Relaxed surfaces of CaZrP2 (R-3m)

Miller indices refer to the conventional cell with roughly a = 3.9 Å, c = 19.7 Å. A slab's termination, or an adsorbate's site, needn't be the most stable one. Unless it was free, the lattice is the bulk crystal's, which may come from another functional.

A (10-14) slab (4 Ca, 8 P and 4 Zr atoms), relaxed in r2SCAN:
16
Lattice="3.8592 0 0 0 7.9687 0 0 0 23.5214" pbc="T T F"
P 0 4.525 7.446
Ca 1.93 2.349 7.554
P 0 0.178 7.678
Zr 1.93 6.287 7.83
Ca 0 4.212 10.34
P 1.93 6.361 10.348
Zr 0 0.289 10.357
P 1.93 2.1 10.461
P 0 0.262 13.06
Zr 1.93 2.073 13.165
P 0 3.969 13.173
Ca 1.93 6.119 13.181
Zr 0 4.043 15.691
P 1.93 2.184 15.844
Ca 0 0.013 15.967
P 1.93 5.806 16.075

A (10-14) slab with F added as an adsorbate (8 Ca, 1 F, 16 P and 8 Zr atoms), relaxed in r2SCAN with the first 16 atoms held:
33
Lattice="7.7183 0 0 0 7.9687 0 0 0 23.5214" pbc="T T F"
P 0 4.525 6.196
P 3.859 4.525 6.196
Ca 1.93 2.349 6.304
Ca 5.789 2.349 6.304
P 0 0.178 6.428
P 3.859 0.178 6.428
Zr 1.93 6.287 6.58
Zr 5.789 6.287 6.58
Zr 0 0.289 9.107
Zr 3.859 0.289 9.107
Ca 0 4.212 9.09
Ca 3.859 4.212 9.09
P 1.93 6.361 9.098
P 5.789 6.361 9.098
P 1.93 2.1 9.211
P 5.789 2.1 9.211
P 0 0.265 11.816
P 3.859 0.263 11.775
Zr 1.897 2.116 11.92
Zr 5.821 2.116 11.92
P 3.859 3.97 11.928
Ca 1.915 6.104 11.947
Ca 5.803 6.104 11.947
P 0 3.949 11.958
Zr 3.859 4.041 14.463
P 1.977 2.162 14.569
P 5.742 2.162 14.569
Ca 3.859 0.013 14.699
Ca 0 0.021 14.757
Zr 0 4.019 14.823
P 1.962 5.825 14.808
P 5.756 5.825 14.808
F 0 3.725 16.721

A (10-14) slab with F added as an adsorbate (8 Ca, 1 F, 16 P and 8 Zr atoms), relaxed in r2SCAN with the first 16 atoms held:
33
Lattice="7.7183 0 0 0 7.9687 0 0 0 23.5214" pbc="T T F"
P 0 4.525 6.196
P 3.859 4.525 6.196
Ca 1.93 2.349 6.304
Ca 5.789 2.349 6.304
P 0 0.178 6.428
P 3.859 0.178 6.428
Zr 1.93 6.287 6.58
Zr 5.789 6.287 6.58
Zr 0 0.289 9.107
Zr 3.859 0.289 9.107
Ca 0 4.212 9.09
Ca 3.859 4.212 9.09
P 1.93 6.361 9.098
P 5.789 6.361 9.098
P 1.93 2.1 9.211
P 5.789 2.1 9.211
P 0.005 0.266 11.826
P 3.854 0.266 11.826
Zr 1.93 2.07 11.898
Zr 5.789 2.054 11.919
P 3.881 3.971 11.906
P 7.697 3.971 11.906
Ca 1.93 6.123 11.918
Ca 5.789 6.15 11.981
Zr 3.891 4.022 14.429
Zr 7.686 4.022 14.429
P 1.93 2.293 14.482
P 5.789 2.142 14.597
P 1.93 5.669 14.7
P 5.789 5.805 14.872
Ca 0.174 0.005 15.069
Ca 3.685 0.005 15.069
F 1.93 0.116 16.388

A (10-14) slab (8 Ca, 16 P and 8 Zr atoms), relaxed in r2SCAN with the first 16 atoms held:
32
Lattice="7.7183 0 0 0 7.9687 0 0 0 23.5214" pbc="T T F"
P 0 4.525 6.196
P 3.859 4.525 6.196
Ca 1.93 2.349 6.304
Ca 5.789 2.349 6.304
P 0 0.178 6.428
P 3.859 0.178 6.428
Zr 1.93 6.287 6.58
Zr 5.789 6.287 6.58
Zr 0 0.289 9.107
Zr 3.859 0.289 9.107
Ca 0 4.212 9.09
Ca 3.859 4.212 9.09
P 1.93 6.361 9.098
P 5.789 6.361 9.098
P 1.93 2.1 9.211
P 5.789 2.1 9.211
P 0 0.249 11.81
P 3.859 0.249 11.807
Zr 1.929 2.061 11.912
Zr 5.789 2.061 11.912
P 0 3.957 11.925
P 3.859 3.957 11.923
Ca 1.93 6.105 11.929
Ca 5.789 6.105 11.929
Zr 0 4.023 14.44
Zr 3.859 4.023 14.438
P 1.93 2.162 14.589
P 5.789 2.162 14.589
Ca 0 7.961 14.715
Ca 3.859 7.96 14.712
P 1.93 5.782 14.82
P 5.788 5.782 14.82
